Relaxed structures from a DFT study of the fcc Cu(111) / 3 atomic planes of Ta-terminated WC-type TaN(0001) / fcc Cu(111) junction

They can include metastable forms and reference structures, such as a clean host or a free molecule. Learned potentials proposed many of the starting structures, and made any amorphous part.

The stack (Cu40N3Ta6), relaxed in r2SCAN under constraints:
49
Lattice="5.0667 0 0 -2.5333 4.3879 0 0 0 38" pbc="T T F"
Cu 0 1.463 6.5
Cu 2.533 1.463 6.5
Cu -1.267 3.657 6.5
Cu 1.267 3.657 6.5
Cu 1.267 0.731 8.562
Cu 3.8 0.731 8.562
Cu 0 2.925 8.562
Cu 2.533 2.925 8.562
Cu 1.268 2.192 10.615
Cu 3.8 2.177 10.616
Cu -0.011 4.38 10.615
Cu 2.532 4.38 10.621
Cu 2.528 1.445 12.685
Cu 0.036 1.453 12.681
Cu -1.287 3.604 12.682
Cu 1.235 3.67 12.677
Cu 1.346 0.567 14.765
Cu 3.876 0.857 14.751
Cu -0.01 2.907 14.804
Cu 2.352 2.899 14.751
Ta 0.801 1.487 17.079
Ta 3.375 2.929 17.076
Ta 0.8 4.366 17.077
N 1.651 0.002 18.516
N 4.196 1.459 18.515
N 1.662 2.933 18.516
Ta 3.335 0.027 19.954
Ta 0.84 1.464 19.955
Ta 3.332 2.905 19.953
Cu 2.503 1.473 22.228
Cu -0.203 1.475 22.275
Cu 1.324 3.522 22.276
Cu -1.22 3.819 22.275
Cu 2.541 0.024 24.349
Cu 5.035 0.019 24.346
Cu 1.221 2.175 24.352
Cu 3.742 2.243 24.351
Cu 1.238 0.752 26.416
Cu 3.773 0.767 26.415
Cu -0.03 2.954 26.41
Cu 2.494 2.955 26.416
Cu -0.031 1.503 28.469
Cu 2.502 1.503 28.469
Cu -1.298 3.697 28.469
Cu 1.236 3.697 28.469
Cu 2.502 0.04 30.531
Cu 5.036 0.04 30.531
Cu 1.236 2.234 30.531
Cu 3.769 2.234 30.531

The stack (Cu40N3Ta6), relaxed in r2SCAN under constraints:
49
Lattice="5.0667 0 0 -2.5333 4.3879 0 0 0 38" pbc="T T F"
Cu 0 1.463 6.5
Cu 2.533 1.463 6.5
Cu -1.267 3.657 6.5
Cu 1.267 3.657 6.5
Cu 1.267 0.731 8.562
Cu 3.8 0.731 8.562
Cu 0 2.925 8.562
Cu 2.533 2.925 8.562
Cu 0.008 0.009 10.612
Cu 1.273 2.194 10.619
Cu 3.799 2.195 10.622
Cu 0.006 4.38 10.611
Cu 2.532 1.421 12.677
Cu 0 1.498 12.695
Cu -1.272 3.67 12.681
Cu 1.311 3.669 12.668
Cu 2.586 2.783 14.727
Cu 0.05 3.126 14.719
Cu 1.149 0.755 14.822
Cu 3.859 0.755 14.799
Ta 2.422 0.783 17.084
Ta -0.131 2.217 17.072
Ta 2.405 3.74 17.069
N 0.729 0.782 18.514
N 3.262 2.253 18.512
N 0.718 3.711 18.513
Ta 2.41 3.703 19.941
Ta 2.394 0.81 19.957
Ta -0.088 2.243 19.955
Cu 0.516 0.414 22.205
Cu 1.699 2.456 22.228
Cu 3.116 0.177 22.302
Cu -0.976 2.539 22.307
Cu 1.746 1.03 24.33
Cu 4.263 1.042 24.346
Cu 0.439 3.197 24.359
Cu 2.946 3.263 24.354
Cu 0.456 1.774 26.415
Cu 2.986 1.786 26.406
Cu -0.816 3.975 26.409
Cu 1.71 3.978 26.417
Cu 0.456 0.333 28.466
Cu 2.989 0.333 28.466
Cu -0.811 2.527 28.466
Cu 1.723 2.527 28.466
Cu 1.723 1.064 30.528
Cu 4.256 1.064 30.528
Cu 0.456 3.258 30.528
Cu 2.989 3.258 30.528

The stack (Cu40N3Ta6), relaxed in r2SCAN under constraints:
49
Lattice="5.0667 0 0 -2.5333 4.3879 0 0 0 38" pbc="T T F"
Cu 0 1.463 6.5
Cu 2.533 1.463 6.5
Cu -1.267 3.657 6.5
Cu 1.267 3.657 6.5
Cu 1.267 0.731 8.562
Cu 3.8 0.731 8.562
Cu 0 2.925 8.562
Cu 2.533 2.925 8.562
Cu 2.541 0.007 10.612
Cu -1.26 2.191 10.619
Cu 1.265 2.192 10.622
Cu -2.528 4.377 10.611
Cu -0.001 1.416 12.677
Cu 2.532 1.493 12.694
Cu -1.223 3.664 12.668
Cu 1.261 3.665 12.681
Cu 0.054 2.776 14.729
Cu 2.584 3.12 14.719
Cu 1.325 0.747 14.798
Cu 3.681 0.747 14.82
Ta -0.116 0.774 17.084
Ta 2.399 2.207 17.071
Ta -0.132 3.732 17.073
N 3.257 0.77 18.519
N 0.725 2.244 18.511
N -1.82 3.702 18.513
Ta -0.136 3.678 19.95
Ta -0.137 0.802 19.957
Ta 2.436 2.24 19.95
Cu -0.973 2.273 22.225
Cu 2.9 0.235 22.263
Cu 1.389 2.28 22.27
Cu -2.153 4.322 22.285
Cu 1.558 0.815 24.342
Cu 4.128 0.819 24.345
Cu 0.264 3.04 24.346
Cu 2.809 2.968 24.351
Cu 2.826 1.545 26.413
Cu 0.294 1.56 26.41
Cu -0.984 3.748 26.411
Cu 1.558 3.747 26.407
Cu 0.291 0.1 28.465
Cu 2.824 0.1 28.465
Cu -0.976 2.294 28.465
Cu 1.557 2.294 28.465
Cu 1.557 0.832 30.526
Cu 4.091 0.832 30.526
Cu 0.291 3.026 30.526
Cu 2.824 3.026 30.526

The stack (Cu40N3Ta6), relaxed in r2SCAN under constraints:
49
Lattice="5.0667 0 0 -2.5333 4.3879 0 0 0 38" pbc="T T F"
Cu -0.035 1.497 6.5
Cu 2.499 1.497 6.5
Cu -1.301 3.691 6.5
Cu 1.232 3.691 6.5
Cu 1.232 0.766 8.562
Cu 3.765 0.766 8.562
Cu -0.035 2.96 8.562
Cu 2.499 2.96 8.562
Cu 2.493 0.027 10.617
Cu 5.033 0.027 10.608
Cu 1.234 2.227 10.617
Cu 3.767 2.214 10.617
Cu 0.003 1.476 12.681
Cu 2.497 1.484 12.687
Cu -1.328 3.647 12.681
Cu 1.219 3.714 12.681
Cu 2.33 0.022 14.759
Cu 5.035 0.019 14.807
Cu 3.846 2.062 14.759
Cu 1.318 2.36 14.76
Ta 3.369 0.019 17.079
Ta 0.799 1.458 17.079
Ta 3.332 2.966 17.079
N 1.671 0.018 18.517
N 4.181 1.493 18.517
N 1.648 2.931 18.517
Ta 3.369 0.019 19.955
Ta 0.799 1.458 19.954
Ta 3.332 2.966 19.954
Cu 5.034 0.013 22.227
Cu 2.329 0.013 22.274
Cu 3.844 2.055 22.272
Cu 1.318 2.353 22.276
Cu 2.496 1.477 24.347
Cu 0.001 1.469 24.351
Cu -1.329 3.64 24.352
Cu 1.218 3.708 24.352
Cu 2.491 0.02 26.416
Cu 5.031 0.02 26.425
Cu 1.232 2.22 26.416
Cu 3.765 2.207 26.417
Cu 1.23 0.759 28.471
Cu 3.763 0.759 28.471
Cu -0.037 2.953 28.471
Cu 2.496 2.953 28.471
Cu -0.037 1.49 30.533
Cu 2.496 1.49 30.533
Cu -1.304 3.684 30.533
Cu 1.23 3.684 30.533

One of the parted halves (Cu20N3Ta6), relaxed in r2SCAN with the first 8 atoms held:
29
Lattice="5.0667 0 0 -2.5333 4.3879 0 0 0 38" pbc="T T F"
Cu 0 1.463 6.5
Cu 2.533 1.463 6.5
Cu -1.267 3.657 6.5
Cu 1.267 3.657 6.5
Cu 1.267 0.731 8.562
Cu 3.8 0.731 8.562
Cu 0 2.925 8.562
Cu 2.533 2.925 8.562
Cu 1.271 2.193 10.614
Cu 3.803 2.179 10.614
Cu -0.008 4.381 10.614
Cu 2.535 4.381 10.619
Cu 2.534 1.448 12.683
Cu 0.042 1.456 12.678
Cu -1.282 3.606 12.679
Cu 1.24 3.675 12.676
Cu 3.887 0.871 14.749
Cu 2.358 2.908 14.746
Cu 1.357 0.57 14.756
Cu 0.001 2.914 14.796
Ta 0.818 1.486 17.07
Ta -1.676 2.927 17.067
Ta 0.816 4.367 17.069
N 1.67 0.008 18.502
N 4.204 1.458 18.502
N 1.682 2.927 18.502
Ta 3.364 0.004 19.948
Ta 0.83 1.463 19.949
Ta 3.359 2.927 19.948

One of the parted halves (Cu20), relaxed in r2SCAN with the first 8 atoms held:
20
Lattice="5.0667 0 0 -2.5333 4.3879 0 0 0 38" pbc="T T F"
Cu -0.031 1.503 28.469
Cu 2.502 1.503 28.469
Cu -1.298 3.697 28.469
Cu 1.236 3.697 28.469
Cu 2.502 0.04 30.531
Cu 5.036 0.04 30.531
Cu 1.236 2.234 30.531
Cu 3.769 2.234 30.531
Cu -0.033 1.5 22.312
Cu 2.5 1.5 22.312
Cu -1.3 3.695 22.312
Cu 1.233 3.694 22.312
Cu 2.501 0.031 24.354
Cu 5.034 0.032 24.354
Cu 1.234 2.226 24.354
Cu 3.766 2.225 24.354
Cu 1.234 0.768 26.412
Cu 3.768 0.767 26.412
Cu -0.033 2.961 26.412
Cu 2.501 2.962 26.412
